Relaxed structures from a DFT study of an adatom of Li on free-standing monolayer 2H-WSe2

They can include metastable forms and reference structures, such as a clean host or a free molecule. Learned potentials proposed many of the starting structures, and made any amorphous part.

A slab (LiSe72W36, net moment 1 μB), relaxed in HSE06:
109
Lattice="19.7233 0 0 -9.8616 17.0809 0 0 0 19" pbc="T T F"
Se 0 1.895 7.127
Se 3.294 1.902 7.086
Se 6.575 1.899 7.087
Se 9.862 1.898 7.076
Se 13.148 1.899 7.087
Se 16.43 1.901 7.087
Se -1.646 4.74 7.095
Se 1.645 4.739 7.095
Se 4.932 4.745 7.087
Se 8.218 4.745 7.077
Se 11.505 4.745 7.077
Se 14.79 4.744 7.087
Se -3.287 7.592 7.08
Se 0 7.589 7.082
Se 3.287 7.592 7.08
Se 6.575 7.591 7.076
Se 9.861 7.591 7.077
Se 13.148 7.591 7.076
Se -4.931 10.438 7.08
Se -1.644 10.438 7.078
Se 1.644 10.438 7.078
Se 4.93 10.438 7.08
Se 8.218 10.436 7.087
Se 11.504 10.436 7.087
Se -6.58 13.286 7.095
Se -3.289 13.286 7.081
Se 0 13.285 7.078
Se 3.289 13.286 7.082
Se 6.579 13.286 7.095
Se 9.861 13.277 7.086
Se -8.22 16.133 7.127
Se -4.934 16.136 7.094
Se -1.643 16.131 7.08
Se 1.643 16.131 7.08
Se 4.934 16.136 7.096
Se 8.22 16.133 7.128
W 6.582 -0.002 8.745
W 9.861 0.003 8.739
W 13.141 -0.002 8.746
W 8.225 2.85 8.74
W 11.498 2.849 8.74
W -3.29 5.701 8.745
W 3.29 5.701 8.745
W 6.58 5.698 8.74
W 9.861 5.693 8.738
W 13.143 5.698 8.74
W -1.642 8.542 8.74
W 1.642 8.541 8.74
W 4.933 8.539 8.739
W 8.217 8.533 8.74
W 11.506 8.533 8.74
W 14.79 8.539 8.739
W -6.57 11.381 8.745
W -3.286 11.387 8.74
W 0 11.387 8.738
W 3.285 11.388 8.74
W 6.569 11.381 8.745
W -4.926 14.231 8.75
W -1.643 14.232 8.74
W 1.643 14.232 8.74
W 0 0 8.785
W 3.308 0.03 8.762
W 16.416 0.029 8.764
W 1.68 2.849 8.763
W 4.931 2.847 8.751
W 14.792 2.847 8.752
W 18.044 2.85 8.763
W 0 5.699 8.75
W 9.861 11.387 8.751
W 4.926 14.231 8.751
W 8.233 14.201 8.763
W 11.489 14.201 8.763
Se 0 1.949 10.419
Se 3.311 1.911 10.434
Se 6.587 1.9 10.403
Se 9.861 1.898 10.402
Se 13.136 1.9 10.403
Se 16.412 1.912 10.434
Se 8.221 4.746 10.401
Se 11.502 4.746 10.401
Se -1.652 4.762 10.41
Se 1.652 4.761 10.41
Se 4.939 4.754 10.403
Se 14.784 4.754 10.403
Se -3.289 7.598 10.402
Se 0 7.6 10.405
Se 3.288 7.598 10.402
Se 6.574 7.591 10.402
Se 9.861 7.588 10.401
Se 13.148 7.591 10.402
Se -4.926 10.434 10.402
Se -1.643 10.439 10.4
Se 1.642 10.439 10.4
Se 4.925 10.433 10.402
Se 8.213 10.426 10.403
Se 11.509 10.426 10.403
Se -6.564 13.269 10.409
Se -3.28 13.281 10.404
Se 0 13.283 10.4
Se 3.279 13.28 10.405
Se 6.564 13.269 10.41
Se 9.862 13.257 10.434
Se -8.173 16.106 10.418
Se -4.912 16.131 10.409
Se -1.637 16.129 10.402
Se 1.637 16.129 10.402
Se 4.912 16.131 10.41
Se 8.174 16.106 10.42
Li 0.005 -0.001 11.924

A slab (LiSe72W36, net moment 1 μB), relaxed in HSE06:
109
Lattice="19.7233 0 0 -9.8616 17.0809 0 0 0 19" pbc="T T F"
Se 3.291 1.902 7.035
Se 6.576 1.897 7.028
Se 9.861 1.898 7.027
Se 13.145 1.901 7.038
Se -1.643 4.746 7.039
Se 1.649 4.745 7.035
Se 4.933 4.746 7.03
Se 8.218 4.746 7.025
Se 11.503 4.745 7.028
Se 14.789 4.747 7.035
Se -3.288 7.589 7.032
Se 0.002 7.59 7.033
Se 3.288 7.592 7.029
Se 6.575 7.59 7.026
Se 9.861 7.591 7.026
Se 13.148 7.592 7.029
Se -4.93 10.438 7.026
Se -1.643 10.438 7.027
Se 1.644 10.438 7.027
Se 4.932 10.437 7.028
Se 8.218 10.436 7.028
Se 11.505 10.437 7.029
Se -6.576 13.285 7.032
Se -3.287 13.284 7.027
Se 0.001 13.285 7.027
Se 3.288 13.285 7.032
Se 6.575 13.28 7.038
Se 9.862 13.28 7.036
Se -8.216 16.13 7.039
Se -4.931 16.133 7.032
Se -1.643 16.132 7.026
Se 1.644 16.132 7.032
Se 4.931 16.132 7.037
Se 0.007 1.901 7.061
Se 16.429 1.899 7.056
Se 8.217 16.125 7.056
W 3.292 0.003 8.696
W 6.578 -0.001 8.688
W 9.859 0.001 8.688
W 4.937 2.848 8.692
W 8.218 2.849 8.687
W -1.648 2.863 8.704
W 1.668 2.861 8.703
W 11.497 2.85 8.691
W 14.773 2.861 8.702
W -3.29 5.695 8.696
W 0.006 5.694 8.696
W 3.292 5.697 8.692
W 6.577 5.695 8.687
W 9.86 5.693 8.687
W 13.143 5.696 8.691
W -4.931 8.543 8.688
W -1.644 8.542 8.689
W 1.645 8.543 8.688
W 4.933 8.54 8.687
W 8.218 8.539 8.687
W 11.504 8.539 8.687
W -6.572 11.384 8.688
W -3.287 11.387 8.686
W 0.001 11.387 8.686
W 3.287 11.383 8.688
W 6.574 11.378 8.691
W 9.861 11.38 8.692
W -8.217 14.23 8.696
W -4.929 14.232 8.689
W -1.643 14.235 8.686
W 1.642 14.233 8.689
W 4.928 14.234 8.696
W 8.22 14.212 8.703
W -9.849 17.067 8.704
W 3.286 17.078 8.696
W 6.561 17.071 8.704
Se 0.023 1.909 10.349
Se 6.581 1.897 10.348
Se 9.856 1.898 10.348
Se 4.939 4.749 10.349
Se 8.218 4.746 10.347
Se -3.289 7.598 10.349
Se 0.002 7.599 10.349
Se 3.29 7.597 10.348
Se 6.576 7.59 10.347
Se 9.861 7.591 10.346
Se 13.146 7.596 10.347
Se -4.928 10.439 10.348
Se -1.643 10.441 10.347
Se 1.642 10.439 10.348
Se 4.929 10.433 10.349
Se 11.509 10.433 10.348
Se -6.569 13.28 10.349
Se -3.285 13.283 10.346
Se -0.001 13.284 10.346
Se 3.281 13.279 10.349
Se -4.922 16.129 10.349
Se -1.643 16.13 10.348
Se 1.636 16.129 10.349
Se 3.308 1.9 10.358
Se 13.129 1.899 10.354
Se 16.413 1.908 10.352
Se 11.498 4.748 10.35
Se -1.643 4.762 10.358
Se 1.656 4.761 10.358
Se 14.782 4.762 10.357
Se 8.218 10.43 10.351
Se 6.566 13.266 10.354
Se 9.872 13.267 10.356
Se -8.201 16.122 10.359
Se 4.917 16.123 10.36
Se 8.217 16.106 10.355
Li 18.08 0.959 11.975

A slab (LiSe72W36, charge -1), relaxed in r2SCAN+rVV10:
109
Lattice="19.7951 0 0 -9.8975 17.143 0 0 0 19" pbc="T T F"
Se 8.213 16.163 6.983
Se 3.335 1.921 7.142
Se 6.614 1.905 7.148
Se 9.906 1.901 7.143
Se 13.199 1.902 7.141
Se 1.653 4.759 7.137
Se 4.96 4.769 7.148
Se 8.257 4.763 7.141
Se 11.555 4.76 7.143
Se -3.296 7.609 7.145
Se 3.302 7.615 7.143
Se 6.603 7.622 7.143
Se 9.903 7.621 7.143
Se 13.2 7.616 7.143
Se -4.952 10.477 7.145
Se -1.651 10.471 7.141
Se 1.651 10.473 7.144
Se 4.948 10.477 7.14
Se 8.25 10.474 7.14
Se -3.307 13.335 7.15
Se 0.002 13.33 7.144
Se 3.308 13.335 7.14
Se -4.945 16.189 7.136
Se -1.647 16.189 7.143
Se 1.653 16.184 7.14
Se 0.03 1.841 7.23
Se 16.505 1.87 7.164
Se -1.643 4.73 7.151
Se 14.858 4.743 7.152
Se 0.001 7.605 7.15
Se 11.541 10.489 7.152
Se -6.618 13.349 7.15
Se 6.625 13.346 7.182
Se 9.877 13.353 7.164
Se -8.286 16.243 7.231
Se 4.977 16.203 7.184
W 13.173 0.014 8.812
W 3.381 0.058 8.824
W 14.832 2.838 8.819
W 18.132 2.846 8.828
W 1.744 2.892 8.825
W 4.97 2.865 8.816
W 8.263 2.86 8.808
W 11.553 2.855 8.808
W -3.288 5.704 8.813
W 0.004 5.696 8.816
W 3.295 5.715 8.812
W 6.612 5.721 8.808
W 9.904 5.714 8.806
W 13.204 5.712 8.808
W -4.948 8.567 8.807
W -1.65 8.568 8.808
W 1.653 8.568 8.807
W 4.949 8.573 8.807
W 8.253 8.572 8.808
W 11.552 8.572 8.808
W -6.598 11.437 8.812
W -3.298 11.424 8.807
W -0.003 11.423 8.806
W 3.3 11.432 8.808
W 6.603 11.397 8.812
W 9.878 11.421 8.819
W -4.959 14.292 8.815
W -1.647 14.285 8.807
W 1.657 14.279 8.808
W 4.941 14.277 8.819
W 11.535 14.273 8.828
W 8.262 14.419 8.833
W -3.296 17.132 8.812
W 0.005 17.136 8.807
W 6.731 17.081 8.833
W 9.651 16.999 8.852
Se 0.031 1.898 10.448
Se -8.235 16.215 10.445
Se 3.351 1.93 10.504
Se 6.623 1.905 10.474
Se 9.905 1.901 10.472
Se 13.188 1.903 10.485
Se 16.491 1.887 10.496
Se -1.648 4.75 10.485
Se 1.659 4.777 10.498
Se 4.965 4.776 10.474
Se 8.258 4.764 10.473
Se 11.552 4.761 10.472
Se 14.852 4.752 10.474
Se -3.297 7.615 10.472
Se 0.001 7.614 10.469
Se 3.303 7.621 10.473
Se 6.603 7.622 10.472
Se 9.903 7.619 10.471
Se 13.2 7.617 10.472
Se -4.948 10.474 10.472
Se -1.649 10.472 10.472
Se 1.649 10.474 10.469
Se 4.944 10.472 10.477
Se 8.246 10.465 10.485
Se 11.546 10.48 10.473
Se -6.603 13.334 10.485
Se -3.3 13.331 10.469
Se 0.001 13.328 10.469
Se 3.299 13.329 10.482
Se 6.608 13.326 10.46
Se 9.884 13.332 10.495
Se -4.927 16.185 10.498
Se -1.643 16.187 10.473
Se 1.647 16.182 10.478
Se 4.952 16.199 10.458
Se 8.155 16.13 10.722
Li 0.045 0.019 12.017

A slab (LiSe72W36, charge -1), relaxed in r2SCAN+rVV10:
109
Lattice="19.7951 0 0 -9.8975 17.143 0 0 0 19" pbc="T T F"
Se 0.022 1.919 6.912
Se 3.267 1.921 7.133
Se 6.587 1.901 7.105
Se 9.895 1.904 7.106
Se 13.2 1.904 7.104
Se 1.647 4.728 7.133
Se 4.949 4.763 7.098
Se 8.242 4.759 7.104
Se 11.539 4.76 7.107
Se 14.827 4.772 7.101
Se -3.299 7.615 7.102
Se -0.005 7.6 7.104
Se 3.29 7.613 7.105
Se 6.592 7.616 7.104
Se 9.892 7.617 7.103
Se 13.193 7.622 7.105
Se -4.951 10.476 7.105
Se -1.651 10.471 7.109
Se 1.647 10.472 7.108
Se 4.946 10.475 7.106
Se 8.242 10.471 7.107
Se 11.547 10.473 7.106
Se -6.602 13.337 7.102
Se -3.305 13.336 7.109
Se 0 13.334 7.105
Se 3.305 13.339 7.113
Se 6.599 13.337 7.104
Se 9.896 13.313 7.101
Se -4.969 16.198 7.104
Se -1.655 16.191 7.108
Se 1.656 16.194 7.113
Se 4.973 16.206 7.114
Se 16.527 1.938 7.159
Se -1.661 4.714 7.152
Se -8.296 16.206 7.152
Se 8.293 16.203 7.159
W 3.296 0.003 8.778
W 9.894 0.002 8.771
W 13.208 0.003 8.779
W 16.499 0.002 8.788
W 0 0.234 8.789
W -1.449 2.741 8.789
W 1.515 2.78 8.785
W 4.959 2.879 8.773
W 8.242 2.853 8.769
W 11.545 2.85 8.773
W 14.795 2.902 8.781
W 0.001 5.712 8.778
W 3.322 5.714 8.773
W 6.593 5.712 8.769
W 9.888 5.714 8.769
W 13.186 5.72 8.772
W 16.443 5.727 8.777
W -4.946 8.573 8.771
W -1.647 8.562 8.772
W 1.639 8.564 8.771
W 4.942 8.569 8.769
W 8.243 8.565 8.769
W 11.541 8.569 8.768
W -6.596 11.432 8.771
W -3.303 11.428 8.77
W -0.001 11.43 8.77
W 3.299 11.426 8.771
W 6.591 11.431 8.773
W 9.896 11.418 8.772
W 8.261 14.22 8.781
W 11.531 14.235 8.778
W -4.957 14.294 8.772
W -1.65 14.285 8.77
W 1.648 14.286 8.772
W 4.957 14.295 8.779
W -3.312 17.139 8.771
Se 3.286 1.916 10.429
Se 6.592 1.901 10.437
Se 9.891 1.904 10.435
Se 16.499 1.952 10.422
Se -1.66 4.731 10.412
Se 1.653 4.746 10.429
Se 4.953 4.765 10.445
Se 8.242 4.76 10.434
Se 11.535 4.763 10.435
Se -3.3 7.623 10.444
Se -0.004 7.608 10.442
Se 3.292 7.616 10.437
Se 6.593 7.616 10.434
Se 9.892 7.616 10.434
Se 13.19 7.626 10.434
Se -4.95 10.476 10.435
Se -1.651 10.474 10.431
Se 1.646 10.473 10.433
Se 4.944 10.471 10.435
Se 8.242 10.466 10.435
Se 11.549 10.468 10.434
Se -6.596 13.332 10.444
Se -3.303 13.335 10.431
Se -0.002 13.333 10.435
Se 3.299 13.333 10.434
Se -8.281 16.199 10.413
Se -4.961 16.195 10.442
Se -1.655 16.19 10.433
Se 1.649 16.191 10.434
Se 8.291 16.171 10.421
Se 13.185 1.904 10.451
Se 14.818 4.786 10.453
Se 6.591 13.325 10.451
Se 9.903 13.298 10.453
Se 4.958 16.197 10.45
Se 0.028 1.923 10.695
Li 17.998 0.865 12.088

A slab (LiSe72W36, charge -1, net moment 2 μB), relaxed in r2SCAN+rVV10:
109
Lattice="19.7951 0 0 -9.8975 17.143 0 0 0 19" pbc="T T F"
Se 3.309 1.907 7.101
Se 6.6 1.907 7.116
Se 9.899 1.903 7.098
Se 13.197 1.907 7.116
Se 16.489 1.907 7.101
Se -1.648 4.758 7.124
Se 1.651 4.758 7.123
Se 4.954 4.759 7.116
Se 8.249 4.76 7.11
Se 11.549 4.76 7.11
Se 14.844 4.759 7.115
Se -3.299 7.619 7.111
Se 0.001 7.618 7.101
Se 3.301 7.619 7.111
Se 6.6 7.617 7.099
Se 9.899 7.618 7.11
Se 13.198 7.617 7.099
Se -4.946 10.473 7.111
Se -1.65 10.474 7.11
Se 1.652 10.474 7.111
Se 4.949 10.473 7.11
Se 8.252 10.472 7.116
Se 11.546 10.472 7.116
Se -6.599 13.333 7.124
Se -3.297 13.331 7.101
Se 0.001 13.333 7.11
Se 3.3 13.331 7.101
Se 6.602 13.333 7.123
Se 9.899 13.322 7.102
Se -4.95 16.19 7.123
Se -1.647 16.188 7.111
Se 1.649 16.188 7.11
Se 4.953 16.19 7.123
Se 0.002 1.904 7.155
Se -8.246 16.189 7.155
Se 8.248 16.188 7.153
W 3.322 0.04 8.788
W 6.607 0 8.775
W 9.899 0.011 8.77
W 13.191 -0.001 8.774
W 16.476 0.04 8.788
W 1.699 2.853 8.788
W 4.941 2.85 8.78
W 8.263 2.851 8.771
W 11.534 2.851 8.771
W 14.856 2.85 8.78
W 18.098 2.853 8.788
W 0.002 5.733 8.779
W 3.305 5.718 8.775
W 6.603 5.726 8.771
W 9.899 5.712 8.769
W 13.195 5.726 8.771
W 16.492 5.718 8.774
W -1.638 8.565 8.771
W 1.64 8.565 8.771
W 4.961 8.564 8.77
W 8.239 8.559 8.771
W 11.559 8.56 8.771
W 14.837 8.563 8.77
W -6.595 11.419 8.775
W -3.297 11.438 8.771
W 0.001 11.427 8.769
W 3.3 11.438 8.771
W 6.597 11.42 8.774
W 9.899 11.437 8.78
W 8.275 14.245 8.788
W 11.522 14.244 8.789
W -4.93 14.274 8.779
W -1.658 14.277 8.771
W 1.66 14.278 8.771
W 4.933 14.274 8.778
W -9.897 17.141 8.81
Se 6.61 1.907 10.434
Se 9.899 1.902 10.442
Se 13.188 1.907 10.433
Se 0.002 1.961 10.439
Se -1.654 4.776 10.436
Se 1.657 4.777 10.437
Se 4.959 4.767 10.434
Se 8.25 4.761 10.43
Se 11.547 4.76 10.43
Se 14.839 4.767 10.434
Se -3.3 7.624 10.432
Se 0.001 7.626 10.445
Se 3.302 7.624 10.432
Se 6.599 7.617 10.442
Se 9.899 7.616 10.43
Se 13.198 7.617 10.442
Se -4.943 10.469 10.432
Se -1.648 10.474 10.43
Se 1.651 10.474 10.429
Se 4.945 10.47 10.432
Se 8.248 10.464 10.433
Se 11.55 10.463 10.434
Se -6.586 13.318 10.437
Se -3.29 13.327 10.445
Se 0.002 13.332 10.429
Se 3.293 13.327 10.445
Se 6.589 13.318 10.436
Se -8.197 16.161 10.44
Se -4.93 16.186 10.437
Se -1.641 16.187 10.432
Se 1.644 16.187 10.432
Se 4.933 16.186 10.436
Se 8.199 16.16 10.441
Se 3.323 1.916 10.472
Se 16.474 1.915 10.472
Se 9.898 13.305 10.472
Li 0.001 0.001 11.902

A slab (LiSe72W36, charge -1), relaxed in HSE06:
109
Lattice="19.7233 0 0 -9.8616 17.0809 0 0 0 19" pbc="T T F"
Se 0.043 1.924 6.937
Se 3.264 1.907 7.146
Se 6.566 1.896 7.124
Se 9.864 1.899 7.123
Se 13.158 1.9 7.123
Se 1.64 4.72 7.147
Se 4.931 4.745 7.115
Se 8.213 4.742 7.121
Se 11.499 4.745 7.124
Se 14.773 4.759 7.12
Se -3.285 7.59 7.119
Se -0.003 7.577 7.121
Se 3.282 7.586 7.124
Se 6.57 7.589 7.121
Se 9.859 7.59 7.119
Se 13.148 7.597 7.123
Se -4.93 10.439 7.122
Se -1.642 10.435 7.127
Se 1.645 10.436 7.124
Se 4.932 10.44 7.123
Se 8.215 10.433 7.124
Se 11.51 10.434 7.123
Se -6.575 13.288 7.119
Se -3.289 13.289 7.127
Se 0.005 13.288 7.122
Se 3.299 13.293 7.13
Se 6.58 13.291 7.122
Se 9.865 13.26 7.119
Se -4.946 16.137 7.121
Se -1.645 16.134 7.124
Se 1.656 16.138 7.13
Se 4.963 16.151 7.133
Se 16.471 1.936 7.178
Se -1.654 4.691 7.18
Se -8.271 16.15 7.18
Se 8.269 16.143 7.179
W 3.292 0.002 8.793
W 9.862 0.004 8.784
W 13.166 0.006 8.793
W 16.444 0.005 8.804
W -0.007 0.248 8.805
W -1.435 2.718 8.805
W 1.544 2.79 8.801
W 8.216 2.844 8.782
W 11.507 2.842 8.787
W 4.937 2.866 8.787
W 14.743 2.9 8.798
W 0.004 5.697 8.793
W 3.307 5.69 8.787
W 6.57 5.691 8.782
W 9.854 5.694 8.782
W 13.138 5.702 8.787
W 16.38 5.712 8.793
W -4.924 8.545 8.785
W -1.64 8.533 8.786
W 1.635 8.536 8.785
W 4.928 8.54 8.782
W 8.215 8.533 8.782
W 11.502 8.538 8.782
W -6.567 11.391 8.785
W -3.288 11.387 8.783
W 0.003 11.391 8.783
W 3.29 11.386 8.784
W 6.571 11.392 8.787
W 9.864 11.374 8.786
W -4.936 14.242 8.786
W -1.639 14.235 8.783
W 1.647 14.236 8.786
W 4.944 14.246 8.793
W 8.239 14.163 8.797
W 11.493 14.176 8.793
W -3.296 17.077 8.785
Se 3.284 1.904 10.443
Se 6.571 1.897 10.444
Se 9.859 1.899 10.445
Se 16.441 1.95 10.436
Se -1.652 4.708 10.416
Se 1.647 4.74 10.443
Se 8.214 4.743 10.442
Se 11.494 4.748 10.445
Se 3.284 7.59 10.444
Se 6.571 7.589 10.442
Se 9.858 7.589 10.443
Se 13.144 7.601 10.445
Se -4.929 10.44 10.446
Se -1.641 10.438 10.441
Se 1.644 10.437 10.443
Se 4.93 10.436 10.445
Se 8.215 10.427 10.444
Se 11.511 10.43 10.444
Se -3.287 13.288 10.441
Se 0.002 13.287 10.445
Se 3.291 13.287 10.444
Se -8.255 16.143 10.416
Se -1.645 16.133 10.443
Se 1.647 16.135 10.444
Se 8.266 16.11 10.435
Se 13.141 1.9 10.462
Se 4.936 4.748 10.455
Se 14.762 4.774 10.466
Se -3.286 7.599 10.457
Se -0.002 7.586 10.454
Se 9.872 13.244 10.465
Se -6.568 13.283 10.457
Se 6.572 13.277 10.463
Se -4.937 16.134 10.454
Se 4.946 16.14 10.461
Se 0.054 1.93 10.7
Li 17.951 0.872 12.063

A slab (LiSe72W36, charge -2, net moment 1 μB), relaxed in r2SCAN+rVV10:
109
Lattice="19.7951 0 0 -9.8975 17.143 0 0 0 19" pbc="T T F"
Se 8.225 16.175 6.991
Se 3.323 1.914 7.189
Se 6.611 1.901 7.187
Se 9.903 1.898 7.18
Se 13.196 1.906 7.177
Se 16.494 1.874 7.203
Se -1.642 4.731 7.187
Se 14.857 4.749 7.178
Se 1.652 4.763 7.165
Se 4.955 4.768 7.187
Se 8.254 4.761 7.175
Se 11.552 4.759 7.18
Se -3.294 7.609 7.184
Se 0.001 7.607 7.188
Se 3.302 7.618 7.181
Se 6.599 7.62 7.18
Se 9.902 7.617 7.181
Se 13.197 7.615 7.184
Se -4.952 10.479 7.185
Se -1.648 10.473 7.174
Se 1.654 10.477 7.181
Se 4.945 10.476 7.167
Se 8.252 10.466 7.177
Se 11.545 10.484 7.177
Se -6.619 13.349 7.189
Se -3.305 13.333 7.187
Se 0.006 13.33 7.181
Se 3.318 13.339 7.181
Se 6.648 13.345 7.235
Se 9.871 13.339 7.205
Se -4.944 16.184 7.166
Se -1.645 16.186 7.181
Se 1.653 16.18 7.167
Se 4.988 16.218 7.233
Se 0.024 1.841 7.265
Se -8.287 16.236 7.265
W 13.154 0.017 8.847
W 8.263 2.862 8.843
W 11.549 2.854 8.843
W 3.285 5.717 8.846
W 6.614 5.717 8.843
W 9.898 5.71 8.842
W 13.21 5.703 8.844
W 16.501 5.699 8.847
W -4.946 8.569 8.842
W -1.647 8.575 8.843
W 1.654 8.571 8.843
W 4.947 8.581 8.843
W 8.25 8.567 8.844
W 11.547 8.582 8.844
W -3.291 11.422 8.843
W -0.004 11.422 8.842
W 3.308 11.429 8.844
W 6.596 11.373 8.847
W 13.189 11.433 8.848
W -1.644 14.283 8.843
W 1.659 14.286 8.844
W -3.301 17.123 8.846
W 0.012 17.129 8.842
W 3.384 0.034 8.859
W 18.123 2.848 8.862
W 1.725 2.908 8.858
W 4.966 2.862 8.85
W 14.82 2.86 8.854
W 0.012 5.695 8.85
W 9.89 11.394 8.854
W -4.956 14.298 8.851
W 4.952 14.282 8.854
W 11.529 14.265 8.863
W 8.29 14.463 8.869
W 9.644 16.991 8.889
W 6.773 17.088 8.868
Se 0.027 1.905 10.481
Se 3.337 1.923 10.525
Se 6.619 1.901 10.505
Se 9.903 1.898 10.505
Se 13.186 1.906 10.518
Se 16.48 1.893 10.527
Se -1.648 4.751 10.518
Se 1.657 4.781 10.538
Se 4.96 4.774 10.505
Se 8.256 4.761 10.51
Se 11.55 4.76 10.505
Se 14.852 4.758 10.518
Se -3.295 7.614 10.503
Se 0.001 7.615 10.502
Se 3.303 7.623 10.506
Se 6.599 7.619 10.506
Se 9.901 7.615 10.505
Se 13.198 7.615 10.501
Se -4.948 10.475 10.503
Se -1.647 10.473 10.511
Se 1.652 10.477 10.504
Se 4.942 10.472 10.522
Se 8.247 10.457 10.519
Se 11.551 10.475 10.519
Se -6.604 13.333 10.517
Se -3.298 13.33 10.503
Se 0.006 13.328 10.504
Se 3.309 13.334 10.513
Se 6.631 13.325 10.479
Se 9.88 13.318 10.527
Se -8.23 16.207 10.483
Se -4.925 16.181 10.538
Se -1.641 16.185 10.506
Se 1.647 16.179 10.521
Se 4.962 16.215 10.48
Se 8.161 16.138 10.793
Li 0.062 0.033 12.009

A slab (LiSe72W36, charge -2, net moment 3 μB), relaxed in r2SCAN+rVV10:
109
Lattice="19.7951 0 0 -9.8975 17.143 0 0 0 19" pbc="T T F"
Se 4.942 16.186 7.048
Se 0.011 1.912 7.143
Se 3.307 1.905 7.137
Se 6.601 1.905 7.132
Se 9.902 1.907 7.136
Se 14.849 4.747 7.143
Se -1.647 4.767 7.117
Se 1.654 4.767 7.137
Se 4.955 4.765 7.119
Se 8.253 4.766 7.132
Se 11.553 4.763 7.12
Se -3.301 7.613 7.139
Se 0.004 7.62 7.134
Se 3.301 7.621 7.132
Se 6.604 7.621 7.133
Se 9.898 7.619 7.134
Se 13.2 7.615 7.135
Se -4.947 10.477 7.118
Se -1.648 10.479 7.132
Se 1.648 10.48 7.115
Se 4.954 10.478 7.136
Se 8.252 10.481 7.12
Se 11.546 10.481 7.135
Se -6.604 13.334 7.139
Se -3.296 13.333 7.132
Se 0.008 13.337 7.132
Se 9.886 13.342 7.143
Se -8.242 16.19 7.117
Se -4.945 16.193 7.134
Se -1.647 16.186 7.115
Se 13.192 1.882 7.161
Se 16.511 1.873 7.198
Se 3.317 13.336 7.158
Se 6.576 13.34 7.161
Se 1.661 16.204 7.159
Se 8.23 16.218 7.198
W 0.07 0.02 8.809
W 9.865 0.002 8.797
W -1.598 2.908 8.809
W 1.662 2.864 8.8
W 4.956 2.875 8.792
W 8.25 2.86 8.793
W 11.533 2.886 8.803
W 14.828 2.859 8.813
W -3.282 5.699 8.801
W -0.013 5.712 8.796
W 3.318 5.711 8.792
W 6.593 5.711 8.791
W 9.916 5.708 8.794
W 13.187 5.706 8.798
W -4.949 8.589 8.793
W -1.648 8.573 8.792
W 1.651 8.592 8.791
W 4.952 8.571 8.793
W 8.252 8.59 8.794
W 11.549 8.572 8.793
W -6.583 11.419 8.793
W -3.309 11.422 8.791
W 0.012 11.425 8.793
W 3.286 11.399 8.797
W 6.616 11.401 8.803
W 9.885 11.424 8.798
W -8.251 14.308 8.801
W -4.946 14.286 8.792
W -1.647 14.298 8.793
W 1.647 14.284 8.802
W 8.239 14.267 8.813
W 4.944 14.383 8.817
W -6.606 17.132 8.796
W -3.28 17.134 8.791
W 3.382 17.091 8.817
W 6.46 17.062 8.839
Se 0.027 1.92 10.473
Se 3.316 1.906 10.454
Se 6.601 1.905 10.451
Se 9.892 1.908 10.458
Se 13.179 1.894 10.466
Se 16.512 1.935 10.451
Se -1.64 4.786 10.487
Se 1.659 4.774 10.454
Se 4.956 4.766 10.464
Se 8.25 4.766 10.452
Se 11.548 4.771 10.476
Se 14.843 4.768 10.464
Se -3.3 7.621 10.451
Se 0.006 7.625 10.451
Se 3.3 7.621 10.451
Se 6.603 7.618 10.452
Se 9.899 7.619 10.452
Se 13.2 7.621 10.452
Se -4.945 10.478 10.466
Se -1.65 10.479 10.451
Se 1.643 10.476 10.471
Se 4.949 10.469 10.458
Se 8.257 10.472 10.476
Se 11.55 10.477 10.452
Se -6.597 13.331 10.451
Se -3.296 13.331 10.451
Se -0.001 13.333 10.458
Se 3.299 13.317 10.453
Se 6.58 13.322 10.466
Se 9.902 13.327 10.464
Se -8.222 16.187 10.487
Se -4.94 16.192 10.451
Se -1.653 16.185 10.471
Se 1.636 16.199 10.452
Se 8.284 16.188 10.45
Se 4.884 16.153 10.62
Li 16.538 0.024 11.952
